Relaxed structures: Pm-3m HoHg(100) on P-421m BaSe3(001)

4 cells of HoHg(100) on 1 of BaSe3(001), with [001] along [100]; the film is strained by −0.2% and −0.2% in the plane and +0.3% along its normal. The learned potential PET-MAD placed the film on the substrate, for up to three pairs of terminations. DFT then relaxed up to 6 Å on each side of the interface, with the rest of the substrate held and the rest of the film rigid, and the same atoms of each slab alone.

The interface (12 Ba, 16 Hg, 16 Ho and 36 Se atoms), relaxed in r2SCAN+rVV10:
80
Lattice="7.3075 0 0 0 7.3075 0 0 0 53.76" pbc="T T F"
Se 5.935 2.296 7.002
Se 1.35 5.029 7.012
Se 7.296 3.659 8.392
Ba 7.306 0.019 8.927
Ba 3.65 3.667 8.924
Se 3.659 0.01 9.776
Se 2.22 1.436 11.013
Se 5.088 5.875 11.005
Se 5.886 2.237 11.178
Se 1.414 5.074 11.176
Se 0 3.654 12.48
Ba 0 0 13.205
Ba 3.654 3.654 13.205
Se 3.654 0 13.929
Se 2.256 1.397 15.261
Se 5.051 5.91 15.261
Se 5.91 2.256 15.377
Se 1.397 5.051 15.377
Se 0 3.654 16.709
Ba 0 0 17.433
Ba 3.654 3.654 17.433
Se 3.654 0 18.158
Se 2.256 1.397 19.49
Se 5.051 5.91 19.49
Se 5.91 2.256 19.606
Se 1.397 5.051 19.606
Se 0 3.654 20.938
Ba 0 0 21.662
Ba 3.654 3.654 21.662
Se 3.654 0 22.386
Se 2.256 1.397 23.718
Se 5.051 5.91 23.718
Se 5.91 2.256 23.834
Se 1.397 5.051 23.834
Se 0 3.654 25.166
Ba 0 0 25.89
Ba 3.654 3.654 25.89
Se 3.679 7.28 26.718
Se 2.235 1.409 27.945
Se 5.779 2.126 28.097
Se 1.521 5.174 28.114
Se 5.06 5.89 28.076
Se 7.252 3.693 29.412
Ba 0.077 0.062 29.983
Ba 3.582 3.561 29.986
Se 1.913 1.718 32.36
Se 5.521 1.701 32.444
Se 1.926 5.415 32.447
Ho 0.009 3.618 33.539
Ho 3.767 7.169 33.709
Ho 0.202 0.058 33.926
Ho 3.57 3.425 33.928
Hg 5.58 5.357 35.376
Hg 1.877 1.747 35.943
Hg 5.541 1.746 35.884
Hg 1.877 5.389 35.885
Ho 0.041 3.582 37.455
Ho 3.753 3.618 37.55
Ho 3.719 7.212 37.458
Ho 0.006 7.179 37.55
Hg 1.879 1.744 39.35
Hg 5.533 1.744 39.35
Hg 1.879 5.397 39.35
Hg 5.533 5.397 39.35
Ho 0.052 3.571 41.185
Ho 3.706 3.571 41.185
Ho 0.052 7.224 41.185
Ho 3.706 7.224 41.185
Hg 1.883 1.75 43.071
Hg 5.536 1.75 43.071
Hg 1.883 5.404 43.071
Hg 5.536 5.404 43.071
Ho 0.052 3.566 44.956
Ho 3.706 3.566 44.956
Ho 0.052 7.22 44.956
Ho 3.706 7.22 44.956
Hg 1.878 1.738 46.645
Hg 5.532 1.738 46.645
Hg 1.878 5.391 46.645
Hg 5.532 5.391 46.645

The strained slab of Pm-3m HoHg(100) alone (16 Hg and 16 Ho atoms), relaxed in r2SCAN+rVV10:
32
Lattice="7.3075 0 0 0 7.3075 0 0 0 25.92" pbc="T T F"
Ho 0.04 3.58 6.631
Ho 3.692 3.575 6.63
Ho 0.038 7.235 6.631
Ho 3.691 7.23 6.63
Hg 1.866 1.754 8.323
Hg 5.518 1.754 8.321
Hg 1.866 5.408 8.321
Hg 5.518 5.408 8.319
Ho 0.036 3.576 10.259
Ho 3.69 3.581 10.259
Ho 0.038 7.23 10.259
Ho 3.692 7.234 10.259
Hg 1.864 1.752 12.092
Hg 5.518 1.752 12.092
Hg 1.864 5.405 12.092
Hg 5.518 5.405 12.092
Ho 0.037 3.579 13.927
Ho 3.691 3.579 13.927
Ho 0.037 7.232 13.927
Ho 3.691 7.232 13.927
Hg 1.868 1.758 15.812
Hg 5.521 1.758 15.812
Hg 1.868 5.412 15.812
Hg 5.521 5.412 15.812
Ho 0.037 3.574 17.698
Ho 3.691 3.574 17.698
Ho 0.037 7.228 17.698
Ho 3.691 7.228 17.698
Hg 1.863 1.746 19.386
Hg 5.517 1.746 19.386
Hg 1.863 5.399 19.386
Hg 5.517 5.399 19.386
